Relaxed structures from a DFT study of interstitial N at the metastable form of the coincidence interface of NiAl(110) with N-terminated wurtzite AlN(000-1)

They can include metastable forms and reference structures, such as a clean host or a free molecule. Learned potentials proposed many of the starting structures, and made any amorphous part.

A periodic cell (Al98N45Ni54), relaxed in r2SCAN with the first 38 atoms held:
197
Lattice="0 8.0993 0 -11.4542 0 0 0.1889 -0.3385 24.4539" pbc="T T T"
N -10.871 3.323 20.532
N -3.589 7.029 20.545
N -6.723 7.764 20.53
N -9.821 0.411 20.607
N -1.492 1.144 20.635
N -4.625 1.876 20.607
N -7.736 2.589 20.554
N -2.55 4.084 20.575
N -5.661 4.83 20.601
N -8.753 5.549 20.598
N -0.423 6.28 20.581
Al -6.376 1.395 21.144
Al -10.5 5.042 21.148
Al -2.197 5.852 21.076
Al -5.342 6.616 21.146
Al -3.248 0.661 21.201
Al -9.485 2.189 21.177
Al -1.157 2.929 21.226
Al -7.391 4.315 21.241
Al -8.442 7.317 21.246
Al -0.1 -0.074 21.276
Al -4.289 3.638 21.269
Ni -6.408 7.71 23.436
Ni -9.312 3.598 23.514
Ni -3.569 7.716 23.55
Ni -0.73 3.635 23.642
Al -10.753 1.602 23.724
Al -7.868 1.613 23.695
Al -4.984 1.639 23.67
Al -2.144 1.629 23.71
Ni -6.478 3.649 23.66
Ni -3.63 3.664 23.713
Al -7.865 5.667 23.731
Al -5.024 5.658 23.745
Ni -9.245 7.667 23.692
Ni -0.677 7.699 23.726
Al -10.72 5.675 23.776
Al -2.141 5.668 23.79
Ni -6.61 1.981 1.247
Al -10.902 3.98 1.208
Al -8.065 3.98 1.213
Al -5.2 3.994 1.246
Al -2.325 3.994 1.239
Al -8.01 8.036 1.208
Al -5.198 8.048 1.165
Al -2.351 8.044 1.22
Ni -9.468 1.935 1.254
Ni -3.77 1.987 1.276
Ni -0.904 1.956 1.283
Ni -9.451 6.011 1.308
Ni -6.621 5.998 1.316
Ni -3.785 6.023 1.286
Ni -0.884 6.016 1.286
Al -10.899 8.033 1.251
Ni -3.759 -0.042 3.239
Ni -9.48 3.996 3.24
Ni -6.588 8.054 3.235
Al -10.921 1.975 3.259
Al -8.034 1.974 3.258
Al -5.164 1.976 3.257
Al -2.321 1.976 3.27
Ni -6.596 4.002 3.275
Ni -3.743 4.001 3.29
Ni -0.895 3.998 3.263
Al -10.911 6.021 3.292
Al -8.033 6.025 3.306
Al -5.168 6.031 3.304
Al -2.328 6.027 3.288
Ni -9.465 8.047 3.264
Ni -0.898 8.046 3.264
Ni -9.509 1.987 5.225
Ni -6.544 1.994 5.221
Al -10.908 -0.039 5.282
Al -8.014 -0.043 5.262
Al -5.151 -0.043 5.31
Al -2.329 -0.04 5.297
Ni -3.711 1.987 5.281
Ni -0.917 1.986 5.292
Al -10.929 4.015 5.291
Al -8.037 4.016 5.255
Al -5.141 4.015 5.314
Al -2.309 4.015 5.336
Ni -9.489 6.04 5.311
Ni -6.561 6.027 5.325
Ni -3.721 6.029 5.343
Ni -0.911 6.051 5.304
Al -8.018 1.99 7.107
Ni -9.446 -0.035 7.295
Ni -6.594 -0.043 7.339
Ni -0.897 -0.014 7.282
Al -10.928 1.994 7.276
Al -5.113 1.995 7.278
Ni -9.467 4.027 7.274
Ni -6.584 4.031 7.288
Al -10.933 6.032 7.311
Al -8.016 6.046 7.262
Ni -3.683 -0.027 7.383
Al -2.295 2.001 7.423
Ni -3.724 4.028 7.41
Ni -0.912 4.012 7.385
Al -2.287 6.039 7.419
Al -5.146 6.056 7.377
Ni -6.652 2.041 9.04
Ni -9.343 2.077 9.049
Al -10.843 -0.081 9.249
Ni -9.436 6.04 9.212
Al -10.82 3.97 9.323
Al -8.053 4.091 9.291
Al -8.033 -0.04 9.362
Al -5.174 0.026 9.356
Al -2.171 -0.033 9.387
Ni -3.819 2.022 9.441
Al -5.302 4.041 9.395
Al -2.327 3.987 9.45
Ni -6.673 6.098 9.358
Ni -0.67 1.938 9.538
Ni -0.741 5.947 9.534
Ni -3.759 6.073 9.487
N -8.182 1.386 10.592
Ni -3.589 0.018 11.208
Ni -0.511 -0.043 11.282
Al -9.952 1.803 11.28
Al -6.521 2.024 11.324
Ni -4.01 3.948 11.299
Ni -0.754 3.877 11.258
Ni -6.974 4.576 11.329
Ni -8.254 6.689 11.314
Al -10.545 5.879 11.351
Al -2.266 5.981 11.403
Al -5.269 6.27 11.354
Al -2.334 2.057 11.488
N -3.228 0.758 13.092
N -6.394 1.468 13.097
N -9.595 2.135 13.097
N -1.264 2.88 13.074
N -10.596 5.144 13.127
N -0.149 -0.059 13.224
N -4.283 3.658 13.225
N -7.423 4.33 13.191
N -5.346 6.589 13.214
N -8.473 7.29 13.163
N -2.226 5.877 13.281
Al -9.854 0.354 13.722
Al -4.64 1.909 13.7
Al -7.83 2.61 13.712
Al -10.939 3.358 13.663
Al -5.682 4.796 13.747
Al -8.791 5.536 13.695
Al -3.6 7.091 13.737
Al -6.746 7.785 13.667
Al -1.478 1.111 13.786
Al -2.579 4.111 13.762
Al -0.491 6.319 13.803
N -9.844 0.386 15.62
N -4.64 1.863 15.608
N -7.782 2.587 15.606
N -10.901 3.339 15.579
N -5.68 4.808 15.644
N -8.805 5.528 15.611
N -3.595 7.048 15.642
N -6.724 7.768 15.592
N -1.514 1.137 15.654
N -2.546 4.078 15.658
N -0.464 6.283 15.682
Al -0.125 -0.052 16.23
Al -3.266 0.699 16.227
Al -6.386 1.415 16.185
Al -9.52 2.142 16.188
Al -1.177 2.897 16.221
Al -4.303 3.623 16.203
Al -7.427 4.352 16.191
Al -10.536 5.088 16.206
Al -2.221 5.843 16.218
Al -5.351 6.577 16.182
Al -8.465 7.295 16.177
N -0.131 -0.021 18.124
N -3.254 0.724 18.121
N -6.376 1.444 18.085
N -9.507 2.171 18.083
N -1.175 2.913 18.107
N -4.304 3.649 18.103
N -7.419 4.381 18.095
N -10.53 5.115 18.105
N -2.213 5.865 18.12
N -5.346 6.597 18.086
N -8.471 7.327 18.083
Al -6.728 7.782 18.642
Al -9.835 0.419 18.698
Al -1.504 1.163 18.723
Al -4.638 1.902 18.696
Al -7.759 2.625 18.656
Al -10.881 3.355 18.659
Al -2.56 4.096 18.678
Al -5.676 4.838 18.686
Al -8.78 5.573 18.688
Al -0.45 6.312 18.675
Al -3.603 7.057 18.652

A periodic cell (Al98N45Ni54), relaxed in r2SCAN with the first 38 atoms held:
197
Lattice="0 8.0993 0 -11.4542 0 0 0.1889 -0.3385 24.4539" pbc="T T T"
N -10.871 3.323 20.532
N -3.589 7.029 20.545
N -6.723 7.764 20.53
N -9.821 0.411 20.607
N -1.492 1.144 20.635
N -4.625 1.876 20.607
N -7.736 2.589 20.554
N -2.55 4.084 20.575
N -5.661 4.83 20.601
N -8.753 5.549 20.598
N -0.423 6.28 20.581
Al -6.376 1.395 21.144
Al -10.5 5.042 21.148
Al -2.197 5.852 21.076
Al -5.342 6.616 21.146
Al -3.248 0.661 21.201
Al -9.485 2.189 21.177
Al -1.157 2.929 21.226
Al -7.391 4.315 21.241
Al -8.442 7.317 21.246
Al -0.1 -0.074 21.276
Al -4.289 3.638 21.269
Ni -6.408 7.71 23.436
Ni -9.312 3.598 23.514
Ni -3.569 7.716 23.55
Ni -0.73 3.635 23.642
Al -10.753 1.602 23.724
Al -7.868 1.613 23.695
Al -4.984 1.639 23.67
Al -2.144 1.629 23.71
Ni -6.478 3.649 23.66
Ni -3.63 3.664 23.713
Al -7.865 5.667 23.731
Al -5.024 5.658 23.745
Ni -9.245 7.667 23.692
Ni -0.677 7.699 23.726
Al -10.72 5.675 23.776
Al -2.141 5.668 23.79
Al -10.912 3.97 1.206
Al -8.074 3.97 1.214
Al -5.212 3.985 1.249
Al -2.336 3.986 1.238
Al -8.022 8.029 1.21
Al -5.21 8.041 1.166
Al -2.361 8.036 1.221
Ni -9.477 1.926 1.257
Ni -0.915 1.949 1.282
Ni -6.619 1.974 1.254
Ni -3.784 1.976 1.279
Ni -9.461 6 1.305
Ni -6.632 5.991 1.31
Ni -3.795 6.015 1.284
Ni -0.893 6.009 1.288
Al -10.909 8.025 1.254
Ni -9.5 3.975 3.236
Ni -6.609 8.034 3.232
Ni -3.777 8.035 3.24
Al -10.935 1.951 3.26
Al -8.052 1.952 3.265
Al -5.19 1.955 3.271
Al -2.346 1.953 3.271
Ni -6.617 3.985 3.286
Ni -3.764 3.978 3.29
Ni -0.914 3.973 3.255
Al -10.933 6 3.292
Al -8.055 6.003 3.303
Al -5.184 6.008 3.302
Al -2.346 6.006 3.292
Ni -9.486 8.024 3.273
Ni -0.921 8.028 3.269
Ni -9.531 1.953 5.241
Ni -0.942 1.944 5.276
Ni -6.585 1.957 5.262
Ni -3.745 1.95 5.292
Al -10.958 3.982 5.281
Al -8.074 3.975 5.26
Al -5.17 3.972 5.319
Al -2.334 3.98 5.324
Ni -9.52 6.007 5.308
Ni -6.592 5.965 5.306
Ni -0.935 6.016 5.318
Al -10.937 8.024 5.289
Al -8.044 8.017 5.259
Al -5.178 8.017 5.298
Al -2.355 8.022 5.314
Ni -3.749 5.992 5.351
Al -8.079 1.944 7.161
Ni -9.467 -0.081 7.305
Ni -6.621 -0.099 7.279
Ni -0.91 -0.063 7.315
Al -10.976 1.946 7.256
Al -5.164 1.953 7.31
Ni -6.643 3.947 7.295
Ni -9.523 3.98 7.267
Al -10.957 6.001 7.326
Al -8.048 5.994 7.258
Ni -3.759 -0.06 7.39
Al -2.332 1.951 7.387
Ni -3.739 3.985 7.39
Ni -0.94 3.972 7.369
Al -5.193 5.999 7.37
Al -2.323 6.004 7.425
Ni -9.484 1.943 9.089
Ni -6.776 2.063 9.102
Ni -9.439 5.982 9.218
Al -10.822 -0.101 9.336
Al -10.881 3.933 9.303
Ni -6.728 5.927 9.292
Al -2.22 -0.089 9.38
Al -8.079 -0.044 9.405
Al -5.217 -0.04 9.368
Ni -0.801 1.9 9.448
Ni -3.783 1.971 9.425
Al -8.166 3.965 9.352
Al -5.3 3.979 9.354
Al -2.369 3.97 9.441
Ni -0.747 5.939 9.55
Ni -3.822 6.045 9.51
N -6.649 0.584 10.42
Ni -3.585 -0.032 11.233
Ni -0.801 3.792 11.237
Ni -0.619 -0.057 11.29
Al -10.342 1.978 11.252
Ni -4.076 3.783 11.312
Ni -6.906 4.43 11.291
Al -10.533 5.774 11.347
Ni -8.231 6.626 11.293
Al -5.886 1.963 11.37
Al -2.273 5.942 11.403
Al -5.299 6.168 11.355
Al -2.368 1.997 11.509
N -9.578 2.153 13.001
N -3.186 0.77 13.111
N -1.228 2.898 13.106
N -8.425 7.315 13.122
N -0.121 -0.039 13.199
N -6.291 1.505 13.155
N -7.388 4.364 13.176
N -10.554 5.172 13.154
N -5.315 6.597 13.189
N -4.249 3.676 13.276
N -2.196 5.884 13.28
Al -7.78 2.622 13.624
Al -6.7 7.818 13.645
Al -9.812 0.378 13.66
Al -10.899 3.388 13.668
Al -8.749 5.567 13.692
Al -3.57 7.095 13.738
Al -1.435 1.128 13.802
Al -4.573 1.931 13.795
Al -2.539 4.126 13.78
Al -5.662 4.809 13.764
Al -0.459 6.34 13.797
N -9.817 0.401 15.581
N -7.763 2.6 15.561
N -10.87 3.351 15.578
N -8.777 5.547 15.606
N -3.573 7.058 15.643
N -6.697 7.78 15.58
N -1.484 1.146 15.664
N -4.597 1.876 15.667
N -2.517 4.093 15.675
N -5.656 4.822 15.656
N -0.44 6.3 15.678
Al -0.089 -0.039 16.224
Al -3.231 0.701 16.249
Al -6.372 1.43 16.17
Al -9.488 2.151 16.169
Al -1.147 2.908 16.224
Al -4.275 3.646 16.223
Al -7.41 4.356 16.177
Al -10.509 5.103 16.199
Al -2.194 5.858 16.223
Al -5.333 6.592 16.186
Al -8.44 7.314 16.162
N -0.111 -0.015 18.12
N -3.235 0.726 18.135
N -6.368 1.453 18.078
N -9.491 2.175 18.072
N -1.158 2.918 18.11
N -4.29 3.662 18.117
N -7.408 4.385 18.088
N -10.516 5.121 18.1
N -2.198 5.873 18.123
N -5.334 6.606 18.089
N -8.459 7.336 18.074
Al -6.718 7.792 18.639
Al -9.819 0.426 18.696
Al -1.486 1.168 18.724
Al -4.628 1.908 18.692
Al -7.748 2.631 18.654
Al -10.864 3.36 18.655
Al -2.544 4.103 18.68
Al -5.669 4.846 18.686
Al -8.767 5.58 18.682
Al -0.435 6.319 18.674
Al -3.591 7.061 18.657

A slab (Al98N45Ni54, net moment 3.8 μB), relaxed in r2SCAN with the first 38 atoms held:
197
Lattice="0 8.0993 0 -11.4542 0 0 0 0 35.63" pbc="T T F"
N -9.821 0.411 13.834
N -4.625 1.876 13.835
N -7.736 2.589 13.781
N -10.871 3.323 13.76
N -2.55 4.084 13.802
N -5.661 4.83 13.828
N -8.753 5.549 13.825
N -0.423 6.28 13.809
N -3.589 7.029 13.772
N -6.723 7.764 13.758
N -1.492 1.144 13.863
Al -2.197 5.852 14.303
Al -3.248 0.661 14.429
Al -6.376 1.395 14.372
Al -9.485 2.189 14.405
Al -10.5 5.042 14.375
Al -5.342 6.616 14.374
Al -1.157 2.929 14.454
Al -4.289 3.638 14.496
Al -7.391 4.315 14.469
Al -8.442 7.317 14.474
Al -0.1 8.026 14.504
Ni -9.312 3.598 16.742
Ni -6.408 7.71 16.663
Ni -3.569 7.716 16.778
Al -7.868 1.613 16.922
Al -4.984 1.639 16.898
Al -2.144 1.629 16.937
Ni -6.478 3.649 16.888
Ni -0.73 3.635 16.87
Ni -3.63 3.664 16.94
Ni -9.245 7.667 16.92
Al -10.753 1.602 16.951
Al -10.72 5.675 17.004
Al -7.865 5.667 16.959
Al -5.024 5.658 16.972
Al -2.141 5.668 17.018
Ni -0.677 7.699 16.954
N -8.367 7.317 4.173
N -8.296 7.285 5.265
N -6.398 1.43 6.51
N -9.488 2.267 6.529
N -10.508 5.196 6.508
N -5.274 6.577 6.495
N -0.182 8.096 6.464
N -3.284 0.728 6.634
N -1.166 2.934 6.623
N -4.281 3.676 6.581
N -7.371 4.384 6.551
N -2.17 5.874 6.65
Al -4.701 1.944 6.921
Al -7.732 2.612 6.894
Al -10.841 3.448 6.888
Al -5.664 4.865 6.91
Al -0.374 6.363 6.929
Al -10.134 0.712 7.02
Al -1.495 1.13 6.95
Al -2.568 4.102 7
Al -8.829 5.244 7.041
Al -3.607 7.022 6.976
Al -6.369 7.848 7.019
N -9.818 0.387 8.848
N -1.507 1.158 8.897
N -4.607 1.863 8.893
N -7.737 2.616 8.914
N -10.885 3.354 8.897
N -2.528 4.094 8.924
N -5.636 4.808 8.908
N -8.772 5.576 8.886
N -0.467 6.304 8.912
N -3.555 7.039 8.925
N -6.725 7.744 8.868
Al -3.238 0.705 9.446
Al -6.374 1.437 9.382
Al -9.477 2.18 9.38
Al -1.156 2.906 9.441
Al -4.286 3.628 9.418
Al -7.375 4.365 9.401
Al -10.546 5.119 9.396
Al -5.316 6.556 9.402
Al -8.458 7.32 9.432
Al -0.133 8.055 9.417
Al -2.187 5.852 9.452
N -6.36 1.441 11.325
N -9.496 2.174 11.321
N -7.406 4.398 11.342
N -10.519 5.133 11.34
N -5.332 6.603 11.331
N -8.465 7.343 11.338
N -0.121 8.088 11.349
N -3.239 0.724 11.368
N -1.171 2.918 11.356
N -4.29 3.654 11.351
N -2.197 5.866 11.376
Al -7.746 2.629 11.84
Al -10.869 3.363 11.848
Al -6.713 7.788 11.848
Al -9.832 0.433 11.905
Al -1.494 1.168 11.924
Al -4.626 1.902 11.893
Al -2.55 4.097 11.888
Al -5.665 4.841 11.888
Al -8.772 5.578 11.891
Al -0.436 6.32 11.877
Al -3.588 7.059 11.856
Al -10.716 3.633 18.892
Al -7.886 3.632 18.89
Al -5.026 3.645 18.93
Al -2.144 3.646 18.926
Al -10.715 7.691 18.941
Al -7.833 7.693 18.891
Al -5.023 7.704 18.854
Al -2.168 7.701 18.913
Ni -9.284 1.591 18.953
Ni -6.434 1.634 18.952
Ni -3.597 1.637 18.979
Ni -0.718 1.614 18.978
Ni -9.268 5.666 18.99
Ni -6.448 5.654 18.996
Ni -3.607 5.677 18.97
Ni -0.698 5.671 18.974
Ni -9.292 3.641 20.931
Ni -0.702 3.642 20.936
Ni -6.436 7.693 20.931
Ni -3.597 7.7 20.934
Al -10.721 1.618 20.966
Al -7.865 1.616 20.971
Al -5.019 1.618 20.974
Al -2.151 1.619 20.973
Ni -6.448 3.644 20.964
Ni -3.587 3.645 20.967
Al -10.725 5.667 20.976
Al -7.866 5.668 20.99
Al -5.011 5.673 20.982
Al -2.149 5.673 20.971
Ni -9.28 7.692 20.966
Ni -0.712 7.696 20.962
Ni -9.292 1.613 22.992
Ni -6.444 1.629 22.995
Ni -3.594 1.62 22.988
Ni -0.699 1.612 22.975
Al -10.719 3.644 22.983
Al -7.883 3.641 22.993
Al -5.021 3.643 22.995
Al -2.132 3.643 22.971
Ni -9.298 5.677 22.997
Ni -6.439 5.655 22.992
Ni -3.581 5.664 22.993
Ni -0.709 5.676 22.986
Al -10.718 7.694 22.99
Al -7.855 7.696 23.007
Al -5.026 7.694 22.998
Al -2.156 7.693 22.983
Al -10.713 1.619 25.002
Al -7.866 1.617 25.017
Al -5.036 1.618 25.027
Al -2.146 1.615 24.963
Ni -6.477 3.647 25.044
Ni -3.571 3.641 24.987
Ni -0.693 3.638 25.008
Al -10.738 5.668 24.996
Al -7.861 5.672 24.998
Al -5.013 5.674 25.009
Al -2.138 5.674 24.996
Ni -3.606 7.699 25.029
Ni -0.684 7.698 25.011
Ni -9.282 3.646 25.069
Ni -9.279 7.689 25.066
Ni -6.463 7.697 25.102
Ni -0.729 1.621 26.94
Ni -9.316 5.678 26.931
Ni -9.295 1.602 26.992
Ni -3.548 1.603 26.974
Al -4.974 3.643 26.975
Al -2.149 3.655 26.991
Ni -6.432 5.661 26.988
Ni -3.571 5.699 27.007
Ni -0.695 5.674 27.019
Al -2.128 7.692 26.981
Ni -6.495 1.643 27.055
Al -10.702 3.638 27.088
Al -10.686 7.697 27.103
Al -5.066 7.713 27.122
Al -7.915 3.634 27.212
Al -7.881 7.674 27.229
Ni -6.204 3.698 28.897
Ni -3.537 3.669 28.924
Ni -0.793 3.664 28.905
Ni -7.956 5.494 28.852
Ni -3.498 7.705 28.907
Ni -0.782 7.689 28.912
Al -10.839 1.626 28.962
Al -4.943 1.632 29.035
Al -10.634 5.661 29.016
Al -5.018 5.731 29.072
Al -2.14 5.679 29.148
Al -2.144 1.633 29.151

A slab (Al98N44Ni54, net moment 2.8 μB), relaxed in r2SCAN with the first 38 atoms held:
196
Lattice="0 8.0993 0 -11.4542 0 0 0 0 35.63" pbc="T T F"
N -9.821 0.411 13.834
N -4.625 1.876 13.835
N -7.736 2.589 13.781
N -10.871 3.323 13.76
N -2.55 4.084 13.802
N -5.661 4.83 13.828
N -8.753 5.549 13.825
N -0.423 6.28 13.809
N -3.589 7.029 13.772
N -6.723 7.764 13.758
N -1.492 1.144 13.863
Al -2.197 5.852 14.303
Al -3.248 0.661 14.429
Al -6.376 1.395 14.372
Al -9.485 2.189 14.405
Al -10.5 5.042 14.375
Al -5.342 6.616 14.374
Al -1.157 2.929 14.454
Al -4.289 3.638 14.496
Al -7.391 4.315 14.469
Al -8.442 7.317 14.474
Al -0.1 8.026 14.504
Ni -9.312 3.598 16.742
Ni -6.408 7.71 16.663
Ni -3.569 7.716 16.778
Al -7.868 1.613 16.922
Al -4.984 1.639 16.898
Al -2.144 1.629 16.937
Ni -6.478 3.649 16.888
Ni -0.73 3.635 16.87
Ni -3.63 3.664 16.94
Ni -9.245 7.667 16.92
Al -10.753 1.602 16.951
Al -10.72 5.675 17.004
Al -7.865 5.667 16.959
Al -5.024 5.658 16.972
Al -2.141 5.668 17.018
Ni -0.677 7.699 16.954
N -9.492 2.203 6.545
N -4.278 3.668 6.5
N -10.533 5.138 6.546
N -5.319 6.612 6.518
N -0.118 8.076 6.541
N -3.237 0.727 6.629
N -6.369 1.453 6.63
N -1.158 2.929 6.631
N -7.4 4.408 6.62
N -2.196 5.883 6.642
N -8.447 7.359 6.623
Al -9.868 0.477 6.921
Al -10.815 3.394 6.928
Al -5.592 4.864 6.891
Al -0.396 6.328 6.936
Al -1.447 1.123 6.963
Al -4.605 1.971 6.954
Al -7.797 2.623 6.969
Al -2.595 4.094 6.959
Al -8.837 5.57 6.962
Al -3.638 7.042 6.965
Al -6.646 7.738 6.955
N -9.817 0.388 8.892
N -1.505 1.154 8.9
N -4.616 1.86 8.897
N -7.724 2.619 8.906
N -10.879 3.343 8.908
N -2.526 4.093 8.906
N -5.67 4.816 8.883
N -8.764 5.559 8.899
N -0.461 6.297 8.912
N -3.556 7.036 8.916
N -6.717 7.782 8.901
Al -3.237 0.698 9.444
Al -6.359 1.432 9.432
Al -9.49 2.156 9.383
Al -1.159 2.907 9.437
Al -4.291 3.641 9.387
Al -7.391 4.379 9.433
Al -10.53 5.109 9.39
Al -2.187 5.848 9.442
Al -5.328 6.576 9.372
Al -8.456 7.321 9.433
Al -0.115 8.058 9.403
N -6.361 1.449 11.348
N -9.488 2.178 11.325
N -4.292 3.658 11.333
N -10.52 5.131 11.34
N -5.332 6.601 11.321
N -8.461 7.338 11.349
N -0.124 8.087 11.35
N -3.241 0.725 11.365
N -1.172 2.918 11.354
N -7.406 4.393 11.354
N -2.198 5.867 11.37
Al -10.869 3.363 11.845
Al -6.712 7.783 11.846
Al -9.831 0.429 11.895
Al -1.493 1.166 11.92
Al -4.621 1.909 11.895
Al -7.749 2.63 11.861
Al -2.551 4.099 11.881
Al -5.661 4.844 11.887
Al -8.776 5.579 11.893
Al -0.437 6.321 11.872
Al -3.59 7.058 11.851
Al -10.716 3.633 18.892
Al -7.886 3.632 18.89
Al -5.026 3.645 18.93
Al -2.144 3.646 18.926
Al -10.715 7.691 18.94
Al -7.833 7.693 18.891
Al -5.023 7.704 18.854
Al -2.169 7.701 18.913
Ni -9.284 1.591 18.953
Ni -6.434 1.635 18.952
Ni -3.597 1.637 18.979
Ni -0.718 1.614 18.978
Ni -9.267 5.665 18.99
Ni -6.448 5.654 18.996
Ni -3.607 5.677 18.971
Ni -0.698 5.671 18.974
Ni -9.292 3.641 20.931
Ni -0.702 3.642 20.935
Ni -6.436 7.693 20.931
Ni -3.597 7.7 20.934
Al -10.721 1.618 20.966
Al -7.865 1.616 20.971
Al -5.019 1.618 20.974
Al -2.151 1.619 20.973
Ni -6.448 3.644 20.965
Ni -3.587 3.645 20.967
Al -10.725 5.667 20.976
Al -7.866 5.668 20.99
Al -5.011 5.673 20.982
Al -2.149 5.673 20.971
Ni -9.28 7.692 20.966
Ni -0.712 7.696 20.962
Ni -9.292 1.613 22.992
Ni -6.444 1.629 22.995
Ni -3.594 1.62 22.988
Ni -0.699 1.612 22.975
Al -10.719 3.644 22.983
Al -7.883 3.641 22.993
Al -5.021 3.643 22.995
Al -2.132 3.643 22.971
Ni -9.298 5.677 22.997
Ni -6.439 5.655 22.992
Ni -3.581 5.664 22.993
Ni -0.709 5.676 22.986
Al -10.718 7.694 22.99
Al -7.855 7.696 23.007
Al -5.026 7.694 22.998
Al -2.156 7.693 22.983
Al -10.713 1.619 25.002
Al -7.866 1.617 25.017
Al -5.036 1.618 25.027
Al -2.146 1.616 24.963
Ni -6.477 3.647 25.045
Ni -3.571 3.641 24.988
Ni -0.693 3.638 25.008
Al -10.738 5.668 24.996
Al -7.861 5.672 24.998
Al -5.013 5.675 25.009
Al -2.138 5.675 24.996
Ni -3.606 7.699 25.029
Ni -0.684 7.699 25.011
Ni -9.282 3.646 25.069
Ni -9.279 7.689 25.066
Ni -6.463 7.697 25.102
Ni -0.729 1.621 26.94
Ni -9.316 5.678 26.931
Ni -9.295 1.603 26.992
Ni -3.548 1.603 26.974
Al -4.974 3.643 26.975
Al -2.149 3.655 26.991
Ni -6.432 5.661 26.988
Ni -3.571 5.7 27.007
Ni -0.695 5.674 27.019
Al -2.128 7.692 26.981
Ni -6.495 1.643 27.055
Al -10.702 3.638 27.088
Al -10.686 7.697 27.103
Al -5.066 7.713 27.122
Al -7.915 3.635 27.212
Al -7.881 7.674 27.229
Ni -6.204 3.698 28.898
Ni -3.537 3.669 28.924
Ni -0.793 3.664 28.905
Ni -7.956 5.494 28.852
Ni -3.498 7.705 28.907
Ni -0.782 7.689 28.912
Al -10.839 1.626 28.962
Al -4.943 1.632 29.035
Al -10.634 5.661 29.016
Al -5.018 5.732 29.072
Al -2.14 5.679 29.148
Al -2.144 1.633 29.151
